Relaxed structures from a DFT study of one Ru atom on free-standing monolayer 1H-MoS2 with a 21.8° tilt boundary of pentagons and heptagons, with Mo-Mo bonds

They can include metastable forms and reference structures, such as a clean host or a free molecule. Learned potentials proposed many of the starting structures, and made any amorphous part.

A slab (Mo40RuS80, net moment 2 μB), relaxed in r2SCAN+rVV10:
121
Lattice="16.932 0 0 0 20.971 0 0 0 17" pbc="T T F"
S 10.856 7.429 6.849
S 4.815 9.437 6.799
S 13.282 9.448 6.783
S 4.814 11.534 6.799
S 13.282 11.522 6.783
S 10.856 13.541 6.848
S 3.64 1.431 6.872
S 12.122 1.44 6.876
S 9.014 2.288 6.876
S 6.107 3.312 6.912
S 2.977 4.422 6.928
S 11.47 4.425 6.921
S 8.45 5.48 6.878
S 16.927 5.468 6.943
S 5.449 6.465 6.881
S 13.94 6.503 6.93
S 2.383 7.424 6.868
S 7.874 8.71 6.916
S 16.358 8.688 6.935
S 1.888 10.485 6.889
S 10.37 10.485 6.86
S 7.873 12.259 6.916
S 16.358 12.282 6.935
S 2.382 13.546 6.867
S 5.448 14.506 6.88
S 13.94 14.467 6.929
S 8.45 15.49 6.877
S 16.926 15.503 6.942
S 2.976 16.549 6.927
S 11.47 16.546 6.92
S 6.107 17.659 6.911
S 9.014 18.682 6.875
S 3.64 19.54 6.872
S 12.122 19.531 6.876
S 6.563 0 6.961
S 0.524 2.322 7.007
S 14.567 3.334 6.962
S 14.567 17.637 6.961
S 0.523 18.649 7.006
S 15.074 0 7.124
Mo 9.625 4.101 8.449
Mo 6.676 5.092 8.438
Mo 9.063 7.215 8.435
Mo 6.082 8.193 8.434
Mo 11.467 9.077 8.442
Mo 8.619 10.485 8.43
Mo 11.466 11.894 8.442
Mo 6.081 12.778 8.433
Mo 9.062 13.755 8.434
Mo 6.676 15.879 8.436
Mo 9.625 16.87 8.448
Mo 4.674 0 8.5
Mo 13.11 0 8.511
Mo 10.393 1.169 8.462
Mo 7.252 1.83 8.453
Mo 4.29 3.106 8.461
Mo 12.733 3.118 8.49
Mo 1.181 4.109 8.513
Mo 15.133 5.109 8.498
Mo 3.626 6.128 8.46
Mo 12.081 6.144 8.458
Mo 0.608 7.219 8.478
Mo 14.592 8.261 8.463
Mo 3.005 9.07 8.451
Mo 0.113 10.485 8.46
Mo 3.004 11.901 8.45
Mo 14.592 12.709 8.462
Mo 0.607 13.752 8.477
Mo 3.626 14.842 8.458
Mo 12.081 14.827 8.457
Mo 15.132 15.862 8.497
Mo 1.181 16.862 8.511
Mo 4.289 17.865 8.46
Mo 12.732 17.852 8.489
Mo 7.252 19.141 8.452
Mo 10.393 19.802 8.461
Mo 1.983 1.256 8.554
Mo 15.626 1.924 8.608
Mo 15.626 19.047 8.607
Mo 1.983 19.715 8.553
Ru 0.316 0 9.785
S 7.874 8.715 9.946
S 7.873 12.255 9.945
S 6.609 -0.001 9.971
S 9.005 2.303 10.027
S 6.128 3.332 9.983
S 3.031 4.441 10.022
S 11.438 4.447 10.008
S 8.443 5.493 9.998
S 5.471 6.475 10.002
S 13.915 6.532 10.014
S 10.836 7.442 10.038
S 16.351 8.707 9.996
S 1.899 10.486 10.017
S 10.357 10.486 10.012
S 16.35 12.265 9.996
S 10.836 13.529 10.037
S 13.915 14.438 10.013
S 5.471 14.496 10.001
S 8.443 15.477 9.997
S 16.919 15.465 10.05
S 3.031 16.53 10.021
S 11.437 16.523 10.007
S 6.128 17.639 9.982
S 9.004 18.667 10.027
S 3.707 1.496 10.116
S 12.059 1.458 10.095
S 14.492 3.41 10.089
S 16.919 5.506 10.051
S 2.405 7.439 10.058
S 4.832 9.438 10.079
S 13.262 9.45 10.123
S 4.831 11.534 10.079
S 13.262 11.521 10.123
S 2.405 13.532 10.057
S 14.492 17.561 10.088
S 3.706 19.475 10.115
S 12.059 19.512 10.094
S 14.913 0 10.172
S 0.498 2.341 10.217
S 0.498 18.63 10.216

A slab (Mo40RuS80), relaxed in r2SCAN+rVV10:
121
Lattice="16.932 0 0 0 20.971 0 0 0 17" pbc="T T F"
S 10.867 7.422 6.839
S 4.835 9.436 6.791
S 13.313 9.436 6.806
S 10.397 10.485 6.845
S 4.836 11.533 6.79
S 13.313 11.534 6.804
S 10.867 13.548 6.837
S 3.631 1.43 6.863
S 12.111 1.437 6.866
S 9 2.276 6.857
S 6.1 3.309 6.902
S 14.558 3.317 6.949
S 2.973 4.424 6.918
S 11.463 4.411 6.906
S 8.455 5.469 6.872
S 16.92 5.467 6.936
S 5.455 6.464 6.871
S 13.933 6.458 6.905
S 2.383 7.425 6.86
S 7.896 8.708 6.91
S 16.361 8.707 6.941
S 1.923 10.485 6.863
S 7.896 12.262 6.908
S 16.361 12.262 6.94
S 2.383 13.545 6.858
S 5.455 14.505 6.869
S 13.933 14.512 6.903
S 8.454 15.502 6.869
S 16.92 15.503 6.933
S 2.973 16.546 6.916
S 11.462 16.561 6.904
S 6.1 17.662 6.9
S 14.558 17.655 6.947
S 9 18.696 6.855
S 3.631 19.541 6.862
S 12.111 19.535 6.865
S 6.552 0 6.951
S 0.516 2.32 6.996
S 0.516 18.651 6.994
S 15.061 0 7.106
Mo 7.248 1.828 8.443
Mo 9.62 4.075 8.438
Mo 6.676 5.087 8.428
Mo 3.63 6.129 8.449
Mo 12.081 6.123 8.448
Mo 9.078 7.205 8.425
Mo 6.1 8.189 8.424
Mo 3.019 9.072 8.44
Mo 11.48 9.07 8.432
Mo 0.181 10.485 8.449
Mo 8.647 10.486 8.419
Mo 3.02 11.898 8.439
Mo 11.479 11.9 8.431
Mo 6.101 12.78 8.422
Mo 9.078 13.766 8.423
Mo 3.63 14.842 8.446
Mo 12.081 14.848 8.446
Mo 6.676 15.884 8.425
Mo 9.619 16.896 8.436
Mo 4.282 17.868 8.449
Mo 7.248 19.142 8.442
Mo 10.373 19.814 8.449
Mo 4.663 0 8.492
Mo 13.1 0 8.501
Mo 10.373 1.157 8.45
Mo 1.972 1.258 8.544
Mo 4.283 3.102 8.451
Mo 12.721 3.103 8.479
Mo 1.176 4.106 8.501
Mo 15.12 5.084 8.488
Mo 0.607 7.217 8.468
Mo 14.562 8.194 8.452
Mo 14.562 12.778 8.45
Mo 0.607 13.753 8.466
Mo 15.12 15.887 8.486
Mo 1.176 16.864 8.499
Mo 12.721 17.868 8.477
Mo 1.972 19.713 8.543
Mo 15.614 1.914 8.596
Mo 15.614 19.056 8.595
Ru 0.319 -0.001 9.785
S 7.895 8.713 9.933
S 7.896 12.259 9.932
S 6.598 -0.001 9.963
S 8.991 2.29 10.025
S 6.12 3.33 9.973
S 3.027 4.442 10.01
S 11.43 4.434 10.001
S 8.448 5.481 9.985
S 16.913 5.504 10.036
S 5.476 6.475 9.992
S 13.907 6.489 10.019
S 2.406 7.44 10.045
S 10.848 7.435 10.029
S 16.354 8.726 9.969
S 1.934 10.486 10.021
S 10.384 10.486 10.006
S 16.354 12.245 9.967
S 2.406 13.531 10.043
S 10.847 13.537 10.026
S 5.476 14.496 9.989
S 13.907 14.482 10.017
S 8.448 15.49 9.982
S 16.913 15.466 10.034
S 3.027 16.528 10.007
S 11.429 16.537 9.999
S 6.12 17.64 9.971
S 8.991 18.68 10.024
S 3.697 1.496 10.107
S 12.047 1.455 10.086
S 14.482 3.391 10.082
S 4.851 9.438 10.067
S 13.294 9.439 10.081
S 4.852 11.533 10.066
S 13.293 11.533 10.08
S 14.482 17.579 10.079
S 3.696 19.474 10.106
S 12.047 19.515 10.085
S 14.904 -0.001 10.154
S 0.483 2.338 10.21
S 0.483 18.631 10.209

A slab (Mo40RuS80), relaxed in r2SCAN+rVV10:
121
Lattice="16.932 0 0 0 20.971 0 0 0 17" pbc="T T F"
S 4.814 9.436 6.8
S 13.281 9.448 6.784
S 4.816 11.533 6.8
S 13.282 11.522 6.784
S 3.641 1.431 6.871
S 12.121 1.44 6.877
S 9.014 2.289 6.877
S 6.108 3.311 6.912
S 2.977 4.422 6.928
S 11.47 4.425 6.921
S 8.45 5.481 6.879
S 16.926 5.468 6.943
S 5.448 6.464 6.881
S 13.94 6.503 6.93
S 2.382 7.424 6.868
S 10.855 7.43 6.85
S 7.872 8.712 6.918
S 16.357 8.688 6.936
S 1.888 10.486 6.89
S 10.37 10.486 6.861
S 7.875 12.261 6.917
S 16.358 12.282 6.936
S 2.383 13.546 6.868
S 10.856 13.542 6.85
S 5.449 14.505 6.882
S 13.94 14.467 6.93
S 8.45 15.491 6.879
S 16.927 15.502 6.943
S 2.977 16.548 6.928
S 11.47 16.546 6.921
S 6.108 17.659 6.913
S 9.014 18.683 6.877
S 3.641 19.54 6.872
S 12.122 19.531 6.877
S 6.564 0 6.962
S 0.523 2.323 7.005
S 14.566 3.334 6.962
S 14.567 17.637 6.962
S 0.524 18.647 7.005
S 15.074 0 7.124
Mo 9.625 4.101 8.45
Mo 6.676 5.092 8.438
Mo 9.062 7.216 8.435
Mo 6.08 8.191 8.434
Mo 11.466 9.077 8.443
Mo 8.619 10.487 8.431
Mo 11.467 11.894 8.443
Mo 6.083 12.777 8.435
Mo 9.063 13.756 8.435
Mo 6.676 15.879 8.438
Mo 4.674 0 8.5
Mo 13.11 0 8.512
Mo 10.393 1.169 8.463
Mo 7.252 1.83 8.454
Mo 4.29 3.106 8.461
Mo 12.732 3.119 8.49
Mo 1.181 4.109 8.512
Mo 15.132 5.109 8.498
Mo 3.626 6.128 8.46
Mo 12.08 6.144 8.459
Mo 0.607 7.219 8.478
Mo 14.591 8.262 8.463
Mo 3.004 9.07 8.451
Mo 0.112 10.486 8.46
Mo 3.005 11.9 8.452
Mo 14.592 12.709 8.463
Mo 0.608 13.752 8.478
Mo 3.627 14.842 8.46
Mo 12.081 14.827 8.459
Mo 15.133 15.862 8.498
Mo 1.182 16.862 8.512
Mo 9.625 16.87 8.45
Mo 4.29 17.865 8.461
Mo 12.733 17.852 8.49
Mo 7.252 19.141 8.454
Mo 10.394 19.802 8.463
Mo 1.983 1.257 8.552
Mo 15.626 1.924 8.608
Mo 15.626 19.046 8.608
Mo 1.983 19.714 8.552
Ru 0.317 0 9.784
S 7.872 8.717 9.946
S 7.875 12.256 9.947
S 6.608 0 9.972
S 9.004 2.304 10.028
S 6.127 3.332 9.984
S 3.031 4.44 10.022
S 11.437 4.448 10.009
S 8.443 5.494 9.998
S 5.47 6.474 10.003
S 13.915 6.533 10.015
S 10.835 7.442 10.038
S 16.35 8.706 9.997
S 1.899 10.485 10.018
S 10.357 10.486 10.013
S 16.351 12.264 9.997
S 10.837 13.529 10.038
S 13.916 14.438 10.015
S 5.471 14.495 10.002
S 8.443 15.478 9.999
S 3.032 16.53 10.023
S 11.438 16.523 10.009
S 6.127 17.639 9.984
S 9.005 18.668 10.028
S 3.706 1.495 10.115
S 12.059 1.458 10.096
S 14.492 3.41 10.089
S 16.919 5.506 10.051
S 2.404 7.439 10.058
S 4.83 9.436 10.08
S 13.262 9.45 10.123
S 4.832 11.532 10.08
S 13.262 11.521 10.124
S 2.406 13.531 10.058
S 16.92 15.464 10.051
S 14.493 17.561 10.089
S 3.706 19.475 10.115
S 12.06 19.513 10.096
S 14.914 0 10.172
S 0.498 2.341 10.216
S 0.498 18.63 10.216

A slab (Mo40RuS80, net moment 2 μB), relaxed in r2SCAN+rVV10:
121
Lattice="16.932 0 0 0 20.971 0 0 0 17" pbc="T T F"
S 13.239 9.425 6.808
S 13.244 11.489 6.815
S 14.435 17.334 6.805
S 15.089 0.375 6.942
S 3.641 1.46 6.887
S 12.136 1.482 6.898
S 9.037 2.275 6.925
S 0.561 2.429 6.938
S 14.506 3.533 6.919
S 3.026 4.444 6.947
S 11.443 4.463 6.945
S 8.445 5.47 6.939
S 16.919 5.552 6.94
S 5.47 6.466 6.936
S 13.897 6.588 6.945
S 2.408 7.441 6.904
S 10.82 7.441 6.897
S 4.838 9.437 6.854
S 1.914 10.479 6.931
S 10.342 10.482 6.92
S 4.833 11.532 6.855
S 2.407 13.523 6.904
S 10.819 13.521 6.899
S 13.882 14.319 6.949
S 5.46 14.508 6.937
S 16.91 15.405 6.939
S 8.441 15.492 6.942
S 9.034 18.691 6.925
S 3.677 19.512 6.872
S 12.182 19.543 6.901
S 6.594 0.006 6.989
S 6.118 3.306 6.964
S 7.872 8.705 6.98
S 16.348 8.721 6.964
S 16.354 12.23 6.964
S 7.864 12.257 6.984
S 2.992 16.528 6.953
S 11.442 16.521 6.964
S 6.119 17.664 6.968
S 0.507 18.605 6.956
Mo 4.683 0.009 8.498
Mo 13.196 0.06 8.498
Mo 1.94 1.216 8.497
Mo 10.438 1.155 8.498
Mo 7.271 1.822 8.498
Mo 15.638 2.151 8.497
Mo 4.284 3.103 8.497
Mo 12.735 3.185 8.497
Mo 9.633 4.09 8.497
Mo 1.185 4.166 8.497
Mo 6.677 5.079 8.497
Mo 15.113 5.226 8.497
Mo 3.641 6.135 8.497
Mo 12.06 6.173 8.497
Mo 9.053 7.207 8.497
Mo 0.613 7.256 8.497
Mo 6.089 8.189 8.497
Mo 14.572 8.305 8.497
Mo 3.026 9.072 8.498
Mo 11.44 9.075 8.498
Mo 0.132 10.478 8.498
Mo 8.606 10.479 8.498
Mo 3.021 11.891 8.498
Mo 11.446 11.884 8.498
Mo 14.572 12.614 8.499
Mo 6.079 12.785 8.498
Mo 0.613 13.704 8.499
Mo 9.052 13.754 8.499
Mo 3.629 14.837 8.499
Mo 12.055 14.785 8.499
Mo 15.091 15.682 8.5
Mo 6.673 15.888 8.499
Mo 1.154 16.804 8.499
Mo 9.614 16.885 8.499
Mo 12.785 17.803 8.499
Mo 4.283 17.868 8.499
Mo 15.482 18.495 8.5
Mo 7.269 19.159 8.498
Mo 2.004 19.747 8.498
Mo 10.461 19.79 8.498
Ru 16.575 20.515 8.496
S 6.594 0.006 10.007
S 6.118 3.306 10.031
S 3.025 4.444 10.047
S 11.443 4.463 10.049
S 13.897 6.588 10.05
S 7.872 8.705 10.015
S 16.348 8.72 10.031
S 16.354 12.229 10.033
S 7.864 12.256 10.013
S 2.992 16.528 10.045
S 11.441 16.521 10.034
S 6.119 17.665 10.03
S 0.508 18.605 10.042
S 15.09 0.374 10.052
S 3.641 1.46 10.107
S 12.137 1.483 10.097
S 9.037 2.276 10.07
S 0.561 2.429 10.057
S 14.506 3.533 10.076
S 8.445 5.47 10.056
S 16.919 5.551 10.054
S 5.47 6.466 10.058
S 2.408 7.441 10.091
S 10.82 7.441 10.097
S 4.838 9.436 10.141
S 1.914 10.478 10.064
S 10.342 10.481 10.077
S 4.833 11.532 10.141
S 2.407 13.522 10.093
S 10.819 13.52 10.099
S 13.882 14.319 10.05
S 5.461 14.508 10.061
S 16.911 15.404 10.06
S 8.441 15.492 10.056
S 9.034 18.692 10.072
S 3.676 19.513 10.125
S 12.182 19.544 10.096
S 13.239 9.424 10.187
S 13.244 11.488 10.182
S 14.434 17.333 10.195

A slab (Mo40RuS80, net moment 2 μB), relaxed in r2SCAN+rVV10:
121
Lattice="16.932 0 0 0 20.971 0 0 0 17" pbc="T T F"
S 3.556 1.434 6.747
S 4.806 9.392 6.737
S 13.256 9.443 6.704
S 4.859 11.486 6.727
S 13.271 11.511 6.685
S 14.537 17.469 6.722
S 0.635 18.461 6.704
S 3.657 19.488 6.684
S 9.003 2.292 6.794
S 6.057 3.3 6.83
S 8.415 5.483 6.821
S 5.417 6.438 6.82
S 2.366 7.407 6.817
S 10.812 7.444 6.788
S 1.91 10.454 6.821
S 10.358 10.492 6.787
S 16.373 12.224 6.837
S 7.907 12.277 6.833
S 2.437 13.485 6.766
S 10.867 13.545 6.755
S 13.937 14.38 6.795
S 5.506 14.47 6.79
S 0.042 15.391 6.784
S 8.488 15.508 6.786
S 3.054 16.468 6.779
S 11.51 16.565 6.827
S 6.155 17.651 6.792
S 9.074 18.705 6.779
S 12.25 19.582 6.839
S 6.564 20.968 6.829
S 12.167 1.461 6.863
S 14.474 3.478 6.896
S 2.938 4.418 6.87
S 11.435 4.449 6.873
S 16.895 5.501 6.895
S 13.891 6.568 6.873
S 7.843 8.726 6.863
S 16.348 8.692 6.874
S 0.454 2.393 6.958
S 15.303 0.017 7.318
Mo 7.217 1.815 8.348
Mo 9.089 13.779 8.35
Mo 3.674 14.802 8.349
Mo 12.111 14.82 8.35
Mo 15.168 15.758 8.324
Mo 6.71 15.882 8.338
Mo 1.237 16.78 8.335
Mo 4.306 17.835 8.31
Mo 15.82 18.764 8.281
Mo 7.276 19.153 8.335
Mo 1.963 19.677 8.314
Mo 4.643 20.943 8.334
Mo 1.914 1.159 8.43
Mo 10.386 1.165 8.377
Mo 4.232 3.075 8.377
Mo 9.588 4.1 8.385
Mo 6.638 5.069 8.372
Mo 3.602 6.106 8.408
Mo 12.034 6.18 8.407
Mo 0.59 7.232 8.429
Mo 9.03 7.226 8.377
Mo 6.058 8.155 8.379
Mo 14.567 8.309 8.403
Mo 3.006 9.046 8.395
Mo 11.442 9.088 8.377
Mo 0.13 10.472 8.388
Mo 8.617 10.522 8.362
Mo 3.045 11.866 8.372
Mo 11.468 11.902 8.358
Mo 6.123 12.749 8.356
Mo 14.601 12.666 8.362
Mo 0.646 13.694 8.362
Mo 9.663 16.891 8.352
Mo 12.827 17.843 8.385
Mo 10.463 19.793 8.374
Mo 12.694 3.182 8.471
Mo 1.145 4.13 8.463
Mo 15.082 5.205 8.451
Mo 13.143 0.07 8.555
Mo 15.512 2.178 8.594
Ru 16.723 20.922 9.179
S 6.558 20.953 9.844
S 8.961 2.28 9.934
S 6.077 3.287 9.896
S 8.402 5.487 9.933
S 7.848 8.739 9.88
S 16.338 8.729 9.94
S 10.352 10.511 9.942
S 16.366 12.25 9.904
S 7.909 12.289 9.877
S 10.863 13.553 9.947
S 13.947 14.409 9.896
S 5.51 14.487 9.904
S 0.024 15.42 9.898
S 8.475 15.51 9.907
S 3.059 16.505 9.883
S 11.498 16.534 9.898
S 14.629 17.492 9.889
S 6.132 17.655 9.859
S 9.034 18.69 9.924
S 3.648 19.46 9.925
S 3.636 1.417 9.987
S 3.004 4.409 9.966
S 11.371 4.491 9.967
S 16.895 5.535 10.009
S 5.446 6.441 9.952
S 13.865 6.615 9.967
S 2.393 7.428 10.009
S 10.791 7.472 9.985
S 4.825 9.409 10.025
S 1.916 10.479 9.951
S 4.869 11.505 10.007
S 13.261 11.541 10.048
S 2.441 13.509 9.957
S 0.549 18.67 9.994
S 12.143 19.494 10.033
S 11.981 1.499 10.063
S 0.504 2.303 10.085
S 14.42 3.598 10.101
S 13.238 9.474 10.064
S 14.779 0.532 10.316

A slab (Mo40RuS80), relaxed in r2SCAN+rVV10:
121
Lattice="16.932 0 0 0 20.971 0 0 0 17" pbc="T T F"
S 3.66 1.48 6.684
S 0.639 2.506 6.704
S 14.54 3.499 6.721
S 4.862 9.482 6.724
S 13.274 9.458 6.682
S 13.259 11.526 6.701
S 4.81 11.577 6.734
S 3.558 19.535 6.748
S 6.567 0.001 6.831
S 12.252 1.386 6.84
S 9.078 2.263 6.78
S 6.158 3.316 6.792
S 11.513 4.403 6.826
S 3.057 4.5 6.778
S 8.491 5.46 6.785
S 0.045 5.577 6.782
S 5.509 6.499 6.788
S 13.939 6.588 6.792
S 10.869 7.423 6.752
S 2.44 7.483 6.763
S 7.91 8.692 6.831
S 16.376 8.745 6.834
S 1.913 10.515 6.818
S 10.361 10.478 6.784
S 10.815 13.526 6.786
S 2.37 13.562 6.815
S 5.42 14.532 6.819
S 8.418 15.487 6.821
S 6.06 17.669 6.83
S 9.005 18.677 6.796
S 7.846 12.244 6.861
S 16.351 12.277 6.871
S 13.893 14.401 6.872
S 16.898 15.468 6.894
S 11.437 16.521 6.872
S 2.941 16.551 6.869
S 14.477 17.491 6.895
S 12.17 19.508 6.864
S 0.457 18.576 6.958
S 15.306 20.951 7.318
Mo 4.645 0.026 8.336
Mo 1.966 1.292 8.315
Mo 7.28 1.816 8.336
Mo 15.823 2.204 8.28
Mo 4.309 3.134 8.309
Mo 1.24 4.189 8.334
Mo 6.713 5.086 8.336
Mo 15.17 5.21 8.322
Mo 12.113 6.148 8.348
Mo 3.677 6.167 8.347
Mo 9.092 7.191 8.347
Mo 7.219 19.154 8.349
Mo 10.466 1.176 8.376
Mo 12.829 3.126 8.385
Mo 9.666 4.078 8.352
Mo 0.649 7.274 8.359
Mo 6.125 8.219 8.353
Mo 14.604 8.303 8.358
Mo 3.047 9.103 8.369
Mo 11.471 9.067 8.355
Mo 8.62 10.447 8.359
Mo 0.132 10.497 8.385
Mo 3.009 11.923 8.392
Mo 11.445 11.88 8.374
Mo 14.57 12.659 8.401
Mo 6.061 12.813 8.377
Mo 0.593 13.737 8.427
Mo 9.033 13.743 8.375
Mo 12.036 14.789 8.406
Mo 3.605 14.862 8.407
Mo 15.085 15.764 8.45
Mo 6.64 15.9 8.372
Mo 9.591 16.869 8.385
Mo 4.234 17.894 8.377
Mo 1.917 19.81 8.43
Mo 10.389 19.804 8.379
Mo 1.148 16.839 8.463
Mo 12.697 17.787 8.472
Mo 15.514 18.791 8.595
Mo 13.146 20.898 8.556
Ru 16.725 0.047 9.18
S 6.561 0.015 9.846
S 3.651 1.51 9.926
S 9.037 2.28 9.925
S 6.134 3.314 9.858
S 14.632 3.478 9.888
S 11.501 4.436 9.897
S 3.061 4.464 9.882
S 0.026 5.549 9.895
S 8.478 5.46 9.905
S 5.512 6.483 9.902
S 13.95 6.56 9.893
S 10.866 7.416 9.945
S 7.911 8.681 9.875
S 16.369 8.719 9.901
S 1.919 10.489 9.947
S 10.355 10.457 9.939
S 7.851 12.23 9.878
S 16.34 12.239 9.937
S 8.405 15.481 9.932
S 6.079 17.681 9.896
S 8.963 18.688 9.935
S 12.146 1.475 10.034
S 0.551 2.299 9.995
S 2.443 7.46 9.954
S 13.263 9.427 10.044
S 4.871 9.463 10.004
S 4.828 11.559 10.023
S 2.396 13.54 10.007
S 10.794 13.497 9.983
S 13.868 14.353 9.965
S 5.449 14.527 9.95
S 16.898 15.433 10.008
S 11.374 16.477 9.967
S 3.006 16.559 9.966
S 3.638 19.552 9.988
S 13.241 11.494 10.061
S 14.424 17.37 10.101
S 0.507 18.666 10.085
S 11.984 19.469 10.065
S 14.782 20.436 10.318
